Relaxed structures from a DFT study of these cases:
- a 2-atom Au cluster on bare wurtzite ZnO(10-10)
- a single Au adatom on bare wurtzite ZnO(10-10)
- a 3-atom Au cluster on bare wurtzite ZnO(10-10)
- a 4-atom Au cluster on bare wurtzite ZnO(10-10)
- a 5-atom Au cluster on bare wurtzite ZnO(10-10)
- a 6-atom Au cluster on bare wurtzite ZnO(10-10)

They can include metastable forms and reference structures, such as a clean host or a free molecule. Learned potentials proposed many of the starting structures, and made any amorphous part.

A slab (Au2O64Zn64), relaxed in rev-vdW-DF2 with the first 64 atoms held:
130
Lattice="12.9027 0 0 0 10.3924 0 0 0 27.8" pbc="T T F"
O 1.607 1.972 2
O 4.833 1.972 2
O 8.059 1.972 2
O 11.284 1.972 2
O 1.607 7.168 2
O 4.833 7.168 2
O 8.059 7.168 2
O 11.284 7.168 2
Zn 1.607 0.163 2.344
Zn 4.833 0.163 2.344
Zn 8.059 0.163 2.344
Zn 11.284 0.163 2.344
Zn 1.607 5.359 2.344
Zn 4.833 5.359 2.344
Zn 8.059 5.359 2.344
Zn 11.284 5.359 2.344
Zn 3.22 2.578 2.815
Zn 6.446 2.578 2.815
Zn 9.671 2.578 2.815
Zn 12.897 2.578 2.815
Zn 3.22 7.774 2.815
Zn 6.446 7.774 2.815
Zn 9.671 7.774 2.815
Zn 12.897 7.774 2.815
O 3.22 4.541 2.964
O 6.446 4.541 2.964
O 9.671 4.541 2.964
O 12.897 4.541 2.964
O 3.22 9.737 2.964
O 6.446 9.737 2.964
O 9.671 9.737 2.964
O 12.897 9.737 2.964
O 3.22 1.941 4.765
O 6.446 1.941 4.765
O 9.671 1.941 4.765
O 12.897 1.941 4.765
O 3.22 7.137 4.765
O 6.446 7.137 4.765
O 9.671 7.137 4.765
O 12.897 7.137 4.765
Zn 3.22 5.179 4.878
Zn 6.446 5.179 4.878
Zn 9.671 5.179 4.878
Zn 12.897 5.179 4.878
Zn 3.22 10.376 4.878
Zn 6.446 10.376 4.878
Zn 9.671 10.376 4.878
Zn 12.897 10.376 4.878
Zn 1.607 2.556 5.675
Zn 4.833 2.556 5.675
Zn 8.059 2.556 5.675
Zn 11.284 2.556 5.675
Zn 1.607 7.752 5.675
Zn 4.833 7.752 5.675
Zn 8.059 7.752 5.675
Zn 11.284 7.752 5.675
O 1.607 4.53 5.758
O 4.833 4.53 5.758
O 8.059 4.53 5.758
O 11.284 4.53 5.758
O 1.607 9.726 5.758
O 4.833 9.726 5.758
O 8.059 9.726 5.758
O 11.284 9.726 5.758
O 1.615 1.937 7.571
O 4.811 1.942 7.604
O 8.071 1.941 7.603
O 11.277 1.931 7.573
O 1.621 7.134 7.584
O 4.834 7.133 7.587
O 8.059 7.126 7.585
O 11.271 7.134 7.582
Zn 1.622 5.145 7.662
Zn 4.841 5.14 7.669
Zn 8.064 5.134 7.676
Zn 11.26 5.146 7.661
Zn 8.061 10.348 7.676
Zn 11.277 10.345 7.662
Zn 1.616 10.355 7.654
Zn 4.83 10.351 7.672
Zn 6.441 2.563 8.514
Zn 12.899 2.596 8.482
Zn 12.897 7.729 8.493
Zn 3.227 7.764 8.514
Zn 6.449 7.763 8.508
Zn 9.664 7.767 8.515
Zn 3.187 2.566 8.568
Zn 9.696 2.554 8.559
O 3.228 4.541 8.613
O 6.449 4.537 8.624
O 9.671 4.531 8.636
O 12.891 4.568 8.581
O 0.006 9.705 8.584
O 3.21 9.742 8.646
O 6.442 9.739 8.628
O 9.675 9.741 8.638
O 12.899 1.947 10.331
O 3.233 7.129 10.45
O 6.448 7.127 10.443
O 9.666 7.106 10.442
O 12.885 7.11 10.431
O 6.437 1.937 10.456
O 9.718 1.949 10.501
O 3.149 1.957 10.503
Zn 12.888 5.102 10.543
Zn 12.859 10.383 10.461
Zn 3.224 5.123 10.578
Zn 6.452 5.146 10.598
Zn 9.683 5.12 10.612
Zn 3.245 10.386 10.577
Zn 6.449 10.357 10.603
Zn 9.686 10.367 10.617
Zn 4.801 2.732 11.125
Zn 8.069 2.728 11.128
Zn 1.597 7.811 11.149
Zn 4.846 7.94 11.124
Zn 8.064 7.934 11.114
Zn 11.273 7.915 11.109
Zn 11.356 2.664 11.325
Zn 1.516 2.692 11.431
O 1.605 4.583 11.421
O 11.324 9.74 11.44
O 4.838 4.561 11.458
O 8.059 4.555 11.471
O 11.299 4.559 11.482
O 1.614 9.678 11.489
O 4.824 9.764 11.473
O 8.066 9.758 11.461
Au 0.955 0.667 12.985
Au 12.665 2.829 13.607

A slab (Au2O64Zn64), relaxed in PBEsol with the first 64 atoms held:
130
Lattice="12.9027 0 0 0 10.3924 0 0 0 27.8" pbc="T T F"
O 1.607 1.972 2
O 4.833 1.972 2
O 8.059 1.972 2
O 11.284 1.972 2
O 1.607 7.168 2
O 4.833 7.168 2
O 8.059 7.168 2
O 11.284 7.168 2
Zn 1.607 0.163 2.344
Zn 4.833 0.163 2.344
Zn 8.059 0.163 2.344
Zn 11.284 0.163 2.344
Zn 1.607 5.359 2.344
Zn 4.833 5.359 2.344
Zn 8.059 5.359 2.344
Zn 11.284 5.359 2.344
Zn 3.22 2.578 2.815
Zn 6.446 2.578 2.815
Zn 9.671 2.578 2.815
Zn 12.897 2.578 2.815
Zn 3.22 7.774 2.815
Zn 6.446 7.774 2.815
Zn 9.671 7.774 2.815
Zn 12.897 7.774 2.815
O 3.22 4.541 2.964
O 6.446 4.541 2.964
O 9.671 4.541 2.964
O 12.897 4.541 2.964
O 3.22 9.737 2.964
O 6.446 9.737 2.964
O 9.671 9.737 2.964
O 12.897 9.737 2.964
O 3.22 1.941 4.765
O 6.446 1.941 4.765
O 9.671 1.941 4.765
O 12.897 1.941 4.765
O 3.22 7.137 4.765
O 6.446 7.137 4.765
O 9.671 7.137 4.765
O 12.897 7.137 4.765
Zn 3.22 5.179 4.878
Zn 6.446 5.179 4.878
Zn 9.671 5.179 4.878
Zn 12.897 5.179 4.878
Zn 3.22 10.376 4.878
Zn 6.446 10.376 4.878
Zn 9.671 10.376 4.878
Zn 12.897 10.376 4.878
Zn 1.607 2.556 5.675
Zn 4.833 2.556 5.675
Zn 8.059 2.556 5.675
Zn 11.284 2.556 5.675
Zn 1.607 7.752 5.675
Zn 4.833 7.752 5.675
Zn 8.059 7.752 5.675
Zn 11.284 7.752 5.675
O 1.607 4.53 5.758
O 4.833 4.53 5.758
O 8.059 4.53 5.758
O 11.284 4.53 5.758
O 1.607 9.726 5.758
O 4.833 9.726 5.758
O 8.059 9.726 5.758
O 11.284 9.726 5.758
O 1.606 1.938 7.568
O 4.829 1.935 7.563
O 8.062 1.934 7.56
O 11.275 1.937 7.573
Zn 1.605 5.15 7.645
Zn 11.287 5.148 7.649
Zn 4.828 5.158 7.636
Zn 8.073 5.153 7.639
O 1.607 7.125 7.565
O 4.831 7.13 7.564
O 8.063 7.128 7.564
O 11.285 7.125 7.564
Zn 1.602 10.354 7.644
Zn 4.832 10.351 7.645
Zn 8.062 10.353 7.645
Zn 11.281 10.353 7.647
Zn 6.449 7.781 8.442
Zn 3.223 2.579 8.461
Zn 6.446 2.574 8.451
Zn 9.66 2.572 8.483
Zn 12.892 2.576 8.461
O 6.445 4.539 8.536
Zn 3.218 7.776 8.452
Zn 9.675 7.779 8.454
Zn 12.896 7.774 8.453
O 3.224 4.543 8.57
O 9.674 4.535 8.565
O 12.901 4.537 8.569
O 3.216 9.734 8.555
O 6.447 9.735 8.552
O 9.671 9.739 8.567
O 12.895 9.734 8.56
O 6.462 1.928 10.338
O 3.205 1.938 10.368
O 9.638 1.945 10.406
O 12.889 1.934 10.38
Zn 6.49 5.172 10.442
O 3.225 7.124 10.374
O 6.441 7.131 10.36
O 9.678 7.123 10.366
O 12.899 7.125 10.371
Zn 3.182 5.165 10.498
Zn 9.683 5.159 10.519
Zn 12.896 5.161 10.526
Zn 3.204 10.36 10.505
Zn 6.463 10.359 10.507
Zn 9.664 10.37 10.527
Zn 12.891 10.362 10.515
Zn 1.596 2.755 11.006
Zn 11.269 2.752 10.993
Zn 8.063 7.944 10.977
Zn 1.607 7.957 10.977
Zn 4.836 7.976 10.966
Zn 11.286 7.961 10.976
Zn 4.836 2.593 11.103
Zn 8.021 2.763 11.076
O 4.847 4.564 11.277
O 8.061 4.59 11.34
O 11.289 4.56 11.35
O 8.058 9.747 11.343
O 1.601 9.761 11.339
O 4.831 9.782 11.313
O 11.28 9.765 11.34
O 1.607 4.563 11.364
Au 5.385 3.824 13.2
Au 6.079 2.739 15.305

A slab (Au2O64Zn64), relaxed in rev-vdW-DF2 with the first 64 atoms held:
130
Lattice="12.9027 0 0 0 10.3924 0 0 0 27.8" pbc="T T F"
O 1.607 1.972 2
O 4.833 1.972 2
O 8.059 1.972 2
O 11.284 1.972 2
O 1.607 7.168 2
O 4.833 7.168 2
O 8.059 7.168 2
O 11.284 7.168 2
Zn 1.607 0.163 2.344
Zn 4.833 0.163 2.344
Zn 8.059 0.163 2.344
Zn 11.284 0.163 2.344
Zn 1.607 5.359 2.344
Zn 4.833 5.359 2.344
Zn 8.059 5.359 2.344
Zn 11.284 5.359 2.344
Zn 3.22 2.578 2.815
Zn 6.446 2.578 2.815
Zn 9.671 2.578 2.815
Zn 12.897 2.578 2.815
Zn 3.22 7.774 2.815
Zn 6.446 7.774 2.815
Zn 9.671 7.774 2.815
Zn 12.897 7.774 2.815
O 3.22 4.541 2.964
O 6.446 4.541 2.964
O 9.671 4.541 2.964
O 12.897 4.541 2.964
O 3.22 9.737 2.964
O 6.446 9.737 2.964
O 9.671 9.737 2.964
O 12.897 9.737 2.964
O 3.22 1.941 4.765
O 6.446 1.941 4.765
O 9.671 1.941 4.765
O 12.897 1.941 4.765
O 3.22 7.137 4.765
O 6.446 7.137 4.765
O 9.671 7.137 4.765
O 12.897 7.137 4.765
Zn 3.22 5.179 4.878
Zn 6.446 5.179 4.878
Zn 9.671 5.179 4.878
Zn 12.897 5.179 4.878
Zn 3.22 10.376 4.878
Zn 6.446 10.376 4.878
Zn 9.671 10.376 4.878
Zn 12.897 10.376 4.878
Zn 1.607 2.556 5.675
Zn 4.833 2.556 5.675
Zn 8.059 2.556 5.675
Zn 11.284 2.556 5.675
Zn 1.607 7.752 5.675
Zn 4.833 7.752 5.675
Zn 8.059 7.752 5.675
Zn 11.284 7.752 5.675
O 1.607 4.53 5.758
O 4.833 4.53 5.758
O 8.059 4.53 5.758
O 11.284 4.53 5.758
O 1.607 9.726 5.758
O 4.833 9.726 5.758
O 8.059 9.726 5.758
O 11.284 9.726 5.758
O 1.606 1.94 7.59
O 4.829 1.937 7.584
O 8.062 1.937 7.582
O 11.276 1.939 7.595
O 1.607 7.127 7.587
O 4.831 7.132 7.585
O 8.063 7.13 7.585
O 11.285 7.128 7.585
Zn 1.604 5.141 7.669
Zn 4.827 5.149 7.66
Zn 8.074 5.145 7.663
Zn 11.287 5.14 7.674
Zn 1.602 10.346 7.668
Zn 4.832 10.343 7.669
Zn 8.063 10.345 7.669
Zn 11.281 10.345 7.671
Zn 3.223 2.567 8.519
Zn 6.446 2.561 8.51
Zn 9.66 2.56 8.54
Zn 12.892 2.565 8.52
Zn 3.218 7.764 8.511
Zn 6.449 7.769 8.501
Zn 9.675 7.767 8.513
Zn 12.896 7.762 8.512
O 3.224 4.543 8.628
O 6.446 4.538 8.592
O 9.675 4.536 8.624
O 12.901 4.539 8.629
O 3.216 9.735 8.613
O 6.447 9.736 8.61
O 9.671 9.74 8.627
O 12.895 9.735 8.62
O 3.205 1.938 10.443
O 6.46 1.929 10.416
O 3.225 7.123 10.449
O 6.441 7.129 10.434
O 9.677 7.122 10.441
O 12.899 7.123 10.446
O 9.638 1.944 10.48
O 12.889 1.934 10.455
Zn 6.489 5.157 10.513
Zn 9.683 5.146 10.596
Zn 12.897 5.149 10.604
Zn 3.184 5.151 10.573
Zn 3.204 10.348 10.58
Zn 6.463 10.348 10.582
Zn 9.663 10.358 10.605
Zn 12.891 10.35 10.592
Zn 11.268 2.728 11.142
Zn 1.607 7.933 11.127
Zn 8.063 7.919 11.127
Zn 11.285 7.937 11.125
Zn 4.836 7.95 11.116
Zn 4.833 2.568 11.242
Zn 1.597 2.731 11.153
Zn 8.02 2.74 11.218
O 4.85 4.558 11.39
O 4.831 9.777 11.429
O 1.609 4.559 11.481
O 8.057 4.585 11.454
O 11.289 4.556 11.467
O 8.057 9.742 11.461
O 1.601 9.757 11.456
O 11.28 9.76 11.457
Au 5.368 3.814 13.351
Au 6.086 2.628 15.43

A slab (Au3O64Zn64, net moment 1 μB), relaxed in r2SCAN+rVV10 with the first 64 atoms held:
131
Lattice="12.9027 0 0 0 10.3924 0 0 0 27.8" pbc="T T F"
O 1.607 1.972 2
O 4.833 1.972 2
O 8.059 1.972 2
O 11.284 1.972 2
O 1.607 7.168 2
O 4.833 7.168 2
O 8.059 7.168 2
O 11.284 7.168 2
Zn 1.607 0.163 2.344
Zn 4.833 0.163 2.344
Zn 8.059 0.163 2.344
Zn 11.284 0.163 2.344
Zn 1.607 5.359 2.344
Zn 4.833 5.359 2.344
Zn 8.059 5.359 2.344
Zn 11.284 5.359 2.344
Zn 3.22 2.578 2.815
Zn 6.446 2.578 2.815
Zn 9.671 2.578 2.815
Zn 12.897 2.578 2.815
Zn 3.22 7.774 2.815
Zn 6.446 7.774 2.815
Zn 9.671 7.774 2.815
Zn 12.897 7.774 2.815
O 3.22 4.541 2.964
O 6.446 4.541 2.964
O 9.671 4.541 2.964
O 12.897 4.541 2.964
O 3.22 9.737 2.964
O 6.446 9.737 2.964
O 9.671 9.737 2.964
O 12.897 9.737 2.964
O 3.22 1.941 4.765
O 6.446 1.941 4.765
O 9.671 1.941 4.765
O 12.897 1.941 4.765
O 3.22 7.137 4.765
O 6.446 7.137 4.765
O 9.671 7.137 4.765
O 12.897 7.137 4.765
Zn 3.22 5.179 4.878
Zn 6.446 5.179 4.878
Zn 9.671 5.179 4.878
Zn 12.897 5.179 4.878
Zn 3.22 10.376 4.878
Zn 6.446 10.376 4.878
Zn 9.671 10.376 4.878
Zn 12.897 10.376 4.878
Zn 1.607 2.556 5.675
Zn 4.833 2.556 5.675
Zn 8.059 2.556 5.675
Zn 11.284 2.556 5.675
Zn 1.607 7.752 5.675
Zn 4.833 7.752 5.675
Zn 8.059 7.752 5.675
Zn 11.284 7.752 5.675
O 1.607 4.53 5.758
O 4.833 4.53 5.758
O 8.059 4.53 5.758
O 11.284 4.53 5.758
O 1.607 9.726 5.758
O 4.833 9.726 5.758
O 8.059 9.726 5.758
O 11.284 9.726 5.758
O 4.828 1.931 7.548
O 8.066 1.931 7.545
O 1.622 1.946 7.583
O 11.264 1.942 7.58
Zn 11.288 5.146 7.643
Zn 1.591 5.151 7.631
Zn 4.813 5.165 7.62
Zn 8.08 5.156 7.627
O 1.609 7.13 7.563
O 4.819 7.138 7.561
O 8.068 7.132 7.561
O 11.288 7.127 7.561
Zn 1.607 10.364 7.643
Zn 4.838 10.358 7.636
Zn 8.069 10.362 7.63
Zn 11.278 10.361 7.644
Zn 6.451 2.596 8.429
Zn 3.214 7.801 8.444
Zn 6.445 7.756 8.433
Zn 9.679 7.771 8.449
Zn 12.898 7.777 8.445
Zn 3.253 2.554 8.506
Zn 9.635 2.57 8.511
Zn 12.893 2.574 8.455
O 3.21 4.522 8.52
O 9.677 4.533 8.541
O 6.439 4.559 8.49
O 6.46 9.712 8.531
O 12.898 4.537 8.561
O 9.665 9.732 8.572
O 12.894 9.737 8.553
O 3.224 9.755 8.563
O 6.445 1.953 10.254
O 6.431 7.096 10.343
O 9.607 1.949 10.415
O 12.9 1.939 10.377
O 3.284 1.966 10.44
Zn 6.498 5.115 10.399
Zn 3.135 5.165 10.401
O 0.002 7.125 10.36
O 3.211 7.128 10.353
O 9.691 7.098 10.355
Zn 6.437 10.391 10.411
Zn 9.675 5.107 10.491
Zn 12.888 5.154 10.512
Zn 3.245 10.383 10.518
Zn 9.685 10.388 10.493
Zn 12.897 10.366 10.502
Zn 1.625 2.728 11.011
Zn 11.255 2.718 10.997
Zn 8.059 7.808 10.999
Zn 4.831 7.912 10.999
Zn 11.289 7.939 10.978
Zn 1.606 7.961 10.978
O 4.802 4.557 11.164
Zn 4.93 2.607 11.278
O 1.603 4.55 11.332
O 8.055 4.538 11.281
O 11.288 4.536 11.325
O 8.075 9.645 11.337
O 4.87 9.73 11.294
O 1.62 9.771 11.309
O 11.281 9.75 11.318
Zn 7.979 2.657 11.37
Au 7.468 0.686 12.889
Au 4.724 4.935 13.3
Au 6.209 2.789 13.537

A slab (Au3O64Zn64, net moment 1 μB), relaxed in r2SCAN+rVV10 with the first 64 atoms held:
131
Lattice="12.9027 0 0 0 10.3924 0 0 0 27.8" pbc="T T F"
O 1.607 1.972 2
O 4.833 1.972 2
O 8.059 1.972 2
O 11.284 1.972 2
O 1.607 7.168 2
O 4.833 7.168 2
O 8.059 7.168 2
O 11.284 7.168 2
Zn 1.607 0.163 2.344
Zn 4.833 0.163 2.344
Zn 8.059 0.163 2.344
Zn 11.284 0.163 2.344
Zn 1.607 5.359 2.344
Zn 4.833 5.359 2.344
Zn 8.059 5.359 2.344
Zn 11.284 5.359 2.344
Zn 3.22 2.578 2.815
Zn 6.446 2.578 2.815
Zn 9.671 2.578 2.815
Zn 12.897 2.578 2.815
Zn 3.22 7.774 2.815
Zn 6.446 7.774 2.815
Zn 9.671 7.774 2.815
Zn 12.897 7.774 2.815
O 3.22 4.541 2.964
O 6.446 4.541 2.964
O 9.671 4.541 2.964
O 12.897 4.541 2.964
O 3.22 9.737 2.964
O 6.446 9.737 2.964
O 9.671 9.737 2.964
O 12.897 9.737 2.964
O 3.22 1.941 4.765
O 6.446 1.941 4.765
O 9.671 1.941 4.765
O 12.897 1.941 4.765
O 3.22 7.137 4.765
O 6.446 7.137 4.765
O 9.671 7.137 4.765
O 12.897 7.137 4.765
Zn 3.22 5.179 4.878
Zn 6.446 5.179 4.878
Zn 9.671 5.179 4.878
Zn 12.897 5.179 4.878
Zn 3.22 10.376 4.878
Zn 6.446 10.376 4.878
Zn 9.671 10.376 4.878
Zn 12.897 10.376 4.878
Zn 1.607 2.556 5.675
Zn 4.833 2.556 5.675
Zn 8.059 2.556 5.675
Zn 11.284 2.556 5.675
Zn 1.607 7.752 5.675
Zn 4.833 7.752 5.675
Zn 8.059 7.752 5.675
Zn 11.284 7.752 5.675
O 1.607 4.53 5.758
O 4.833 4.53 5.758
O 8.059 4.53 5.758
O 11.284 4.53 5.758
O 1.607 9.726 5.758
O 4.833 9.726 5.758
O 8.059 9.726 5.758
O 11.284 9.726 5.758
O 1.609 1.93 7.559
O 4.826 1.934 7.56
O 8.051 1.937 7.56
O 11.296 1.933 7.557
Zn 1.601 5.162 7.648
Zn 4.828 5.169 7.633
Zn 8.063 5.171 7.626
Zn 11.289 5.16 7.636
O 1.594 7.135 7.577
O 4.852 7.14 7.577
O 8.057 7.133 7.55
O 11.282 7.125 7.551
Zn 1.608 10.343 7.642
Zn 4.823 10.347 7.638
Zn 11.302 10.348 7.636
Zn 8.05 10.352 7.633
Zn 0.001 2.584 8.445
Zn 3.215 2.583 8.442
Zn 6.438 2.571 8.437
Zn 9.677 2.553 8.43
Zn 9.671 7.801 8.444
O 6.453 4.535 8.545
O 9.664 4.511 8.533
Zn 3.221 7.77 8.452
Zn 6.478 7.789 8.485
Zn 12.867 7.761 8.494
O 0.001 9.723 8.546
O 6.439 9.748 8.541
O 9.673 9.757 8.516
O 3.224 4.543 8.558
O 12.892 4.542 8.57
O 3.219 9.73 8.554
O 0.007 1.912 10.348
O 9.677 1.917 10.349
O 9.666 7.131 10.277
O 3.217 1.933 10.355
O 6.431 1.934 10.36
Zn 6.393 5.213 10.422
Zn 9.742 5.201 10.407
O 3.229 7.136 10.374
O 12.846 7.144 10.408
O 6.5 7.163 10.391
Zn 3.216 5.174 10.51
Zn 12.878 5.182 10.53
Zn 0.005 10.328 10.489
Zn 6.444 10.33 10.488
Zn 9.666 10.31 10.464
Zn 3.218 10.353 10.501
Zn 8.063 2.648 10.977
Zn 11.301 2.709 10.975
Zn 1.603 2.751 10.972
Zn 4.817 2.752 10.978
Zn 1.589 7.926 10.987
Zn 4.859 7.94 10.997
Zn 11.228 7.873 11.248
O 8.06 4.515 11.271
O 11.261 4.519 11.325
O 1.602 4.56 11.319
O 4.848 4.564 11.322
Zn 8.135 7.871 11.291
O 1.614 9.741 11.32
O 8.055 9.748 11.286
O 4.83 9.757 11.321
O 11.285 9.758 11.277
Au 8.074 5.737 12.955
Au 9.845 7.791 13.389
Au 7.773 7.235 14.981

A slab (Au3O64Zn64, net moment 1 μB), relaxed in r2SCAN+rVV10 with the first 64 atoms held:
131
Lattice="12.9027 0 0 0 10.3924 0 0 0 27.8" pbc="T T F"
O 1.607 1.972 2
O 4.833 1.972 2
O 8.059 1.972 2
O 11.284 1.972 2
O 1.607 7.168 2
O 4.833 7.168 2
O 8.059 7.168 2
O 11.284 7.168 2
Zn 1.607 0.163 2.344
Zn 4.833 0.163 2.344
Zn 8.059 0.163 2.344
Zn 11.284 0.163 2.344
Zn 1.607 5.359 2.344
Zn 4.833 5.359 2.344
Zn 8.059 5.359 2.344
Zn 11.284 5.359 2.344
Zn 3.22 2.578 2.815
Zn 6.446 2.578 2.815
Zn 9.671 2.578 2.815
Zn 12.897 2.578 2.815
Zn 3.22 7.774 2.815
Zn 6.446 7.774 2.815
Zn 9.671 7.774 2.815
Zn 12.897 7.774 2.815
O 3.22 4.541 2.964
O 6.446 4.541 2.964
O 9.671 4.541 2.964
O 12.897 4.541 2.964
O 3.22 9.737 2.964
O 6.446 9.737 2.964
O 9.671 9.737 2.964
O 12.897 9.737 2.964
O 3.22 1.941 4.765
O 6.446 1.941 4.765
O 9.671 1.941 4.765
O 12.897 1.941 4.765
O 3.22 7.137 4.765
O 6.446 7.137 4.765
O 9.671 7.137 4.765
O 12.897 7.137 4.765
Zn 3.22 5.179 4.878
Zn 6.446 5.179 4.878
Zn 9.671 5.179 4.878
Zn 12.897 5.179 4.878
Zn 3.22 10.376 4.878
Zn 6.446 10.376 4.878
Zn 9.671 10.376 4.878
Zn 12.897 10.376 4.878
Zn 1.607 2.556 5.675
Zn 4.833 2.556 5.675
Zn 8.059 2.556 5.675
Zn 11.284 2.556 5.675
Zn 1.607 7.752 5.675
Zn 4.833 7.752 5.675
Zn 8.059 7.752 5.675
Zn 11.284 7.752 5.675
O 1.607 4.53 5.758
O 4.833 4.53 5.758
O 8.059 4.53 5.758
O 11.284 4.53 5.758
O 1.607 9.726 5.758
O 4.833 9.726 5.758
O 8.059 9.726 5.758
O 11.284 9.726 5.758
O 4.833 1.931 7.544
O 1.617 1.933 7.564
O 8.05 1.933 7.564
O 11.284 1.933 7.567
Zn 1.586 5.167 7.623
Zn 4.833 5.165 7.622
Zn 8.079 5.167 7.623
Zn 11.284 5.151 7.645
O 1.62 7.142 7.569
O 4.833 7.135 7.555
O 8.045 7.142 7.569
O 11.284 7.129 7.566
Zn 11.284 10.348 7.647
Zn 1.61 10.353 7.642
Zn 4.833 10.361 7.627
Zn 8.056 10.353 7.643
Zn 0.003 2.573 8.451
Zn 3.243 2.568 8.468
Zn 6.424 2.569 8.468
Zn 9.663 2.575 8.451
O 3.21 4.533 8.493
O 6.455 4.533 8.493
Zn 0 7.772 8.45
Zn 3.243 7.784 8.47
Zn 6.423 7.784 8.471
Zn 9.666 7.77 8.451
O 9.671 4.536 8.555
O 12.897 4.535 8.555
O -0.001 9.732 8.556
O 3.232 9.745 8.562
O 6.433 9.744 8.561
O 9.666 9.73 8.557
O 3.268 1.931 10.349
O 6.398 1.932 10.348
O 0.006 1.929 10.368
O 9.661 1.929 10.367
Zn 3.13 5.178 10.372
Zn 6.536 5.177 10.373
O 0.004 7.12 10.367
O 3.23 7.143 10.356
O 6.437 7.143 10.357
O 9.662 7.121 10.368
Zn 9.671 5.149 10.511
Zn 12.896 5.149 10.509
Zn 3.229 10.349 10.476
Zn 6.435 10.349 10.476
Zn 0.003 10.356 10.507
Zn 9.663 10.356 10.507
Zn 1.647 2.705 10.995
Zn 8.02 2.702 10.995
Zn 11.285 2.732 10.983
Zn 1.617 7.941 10.994
Zn 8.049 7.943 10.994
Zn 11.284 7.934 10.973
O 4.832 4.557 11.078
O 1.614 4.528 11.308
O 8.051 4.526 11.309
O 11.284 4.545 11.322
O 11.284 9.746 11.304
O 1.627 9.757 11.324
O 8.038 9.758 11.324
Zn 4.833 2.643 11.351
Zn 4.833 7.661 11.366
O 4.833 9.582 11.383
Au 4.834 0.664 12.923
Au 4.834 5.628 12.971
Au 4.835 3.014 13.916

A slab (Au3O64Zn64, net moment 1 μB), relaxed in r2SCAN+rVV10 with the first 64 atoms held:
131
Lattice="12.9027 0 0 0 10.3924 0 0 0 27.8" pbc="T T F"
O 1.607 1.972 2
O 4.833 1.972 2
O 8.059 1.972 2
O 11.284 1.972 2
O 1.607 7.168 2
O 4.833 7.168 2
O 8.059 7.168 2
O 11.284 7.168 2
Zn 1.607 0.163 2.344
Zn 4.833 0.163 2.344
Zn 8.059 0.163 2.344
Zn 11.284 0.163 2.344
Zn 1.607 5.359 2.344
Zn 4.833 5.359 2.344
Zn 8.059 5.359 2.344
Zn 11.284 5.359 2.344
Zn 3.22 2.578 2.815
Zn 6.446 2.578 2.815
Zn 9.671 2.578 2.815
Zn 12.897 2.578 2.815
Zn 3.22 7.774 2.815
Zn 6.446 7.774 2.815
Zn 9.671 7.774 2.815
Zn 12.897 7.774 2.815
O 3.22 4.541 2.964
O 6.446 4.541 2.964
O 9.671 4.541 2.964
O 12.897 4.541 2.964
O 3.22 9.737 2.964
O 6.446 9.737 2.964
O 9.671 9.737 2.964
O 12.897 9.737 2.964
O 3.22 1.941 4.765
O 6.446 1.941 4.765
O 9.671 1.941 4.765
O 12.897 1.941 4.765
O 3.22 7.137 4.765
O 6.446 7.137 4.765
O 9.671 7.137 4.765
O 12.897 7.137 4.765
Zn 3.22 5.179 4.878
Zn 6.446 5.179 4.878
Zn 9.671 5.179 4.878
Zn 12.897 5.179 4.878
Zn 3.22 10.376 4.878
Zn 6.446 10.376 4.878
Zn 9.671 10.376 4.878
Zn 12.897 10.376 4.878
Zn 1.607 2.556 5.675
Zn 4.833 2.556 5.675
Zn 8.059 2.556 5.675
Zn 11.284 2.556 5.675
Zn 1.607 7.752 5.675
Zn 4.833 7.752 5.675
Zn 8.059 7.752 5.675
Zn 11.284 7.752 5.675
O 1.607 4.53 5.758
O 4.833 4.53 5.758
O 8.059 4.53 5.758
O 11.284 4.53 5.758
O 1.607 9.726 5.758
O 4.833 9.726 5.758
O 8.059 9.726 5.758
O 11.284 9.726 5.758
O 11.284 1.923 7.536
O 1.619 1.939 7.559
O 4.833 1.943 7.593
O 8.047 1.939 7.559
Zn 4.833 5.146 7.648
Zn 1.631 5.151 7.635
Zn 8.034 5.151 7.635
Zn 11.284 5.157 7.633
O 1.631 7.129 7.555
O 4.833 7.134 7.574
O 8.035 7.129 7.555
O 11.284 7.135 7.563
Zn 1.627 10.368 7.628
Zn 4.833 10.363 7.649
Zn 8.039 10.368 7.628
Zn 11.284 10.354 7.622
Zn 9.679 2.613 8.426
Zn 12.889 2.612 8.426
Zn 0.011 7.734 8.435
Zn 9.655 7.734 8.435
Zn 3.202 2.577 8.509
Zn 6.463 2.578 8.509
O 0.004 4.566 8.516
O 9.661 4.566 8.516
Zn 3.223 7.772 8.465
Zn 6.442 7.771 8.465
O 0.01 9.698 8.508
O 9.655 9.698 8.508
O 3.226 4.54 8.566
O 6.44 4.541 8.566
O 3.217 9.738 8.594
O 6.449 9.738 8.594
O 9.715 1.946 10.26
O 12.853 1.946 10.26
O 3.199 1.95 10.427
O 6.467 1.95 10.427
O 0.044 7.088 10.354
O 3.187 7.134 10.39
O 6.479 7.134 10.39
O 9.622 7.088 10.354
Zn 9.738 10.388 10.359
Zn 12.831 10.388 10.36
Zn 3.259 0.003 10.515
Zn 6.406 0.003 10.515
Zn 0.017 5.08 10.482
Zn 3.179 5.13 10.521
Zn 6.486 5.13 10.521
Zn 9.649 5.08 10.482
Zn 11.284 7.804 10.931
Zn 4.833 2.78 11.005
Zn 4.833 7.889 10.992
Zn 1.591 7.956 11.021
Zn 8.075 7.956 11.021
Zn 11.284 2.656 11.236
O 11.284 9.631 11.21
Zn 1.517 2.601 11.255
Zn 8.148 2.601 11.255
O 1.601 4.466 11.327
O 8.065 4.466 11.327
O 11.284 4.54 11.264
O 4.833 4.602 11.314
O 4.833 9.706 11.346
O 1.59 9.801 11.386
O 8.075 9.801 11.386
Au 0.578 0.727 12.881
Au 9.088 0.726 12.88
Au 11.284 1.856 13.667
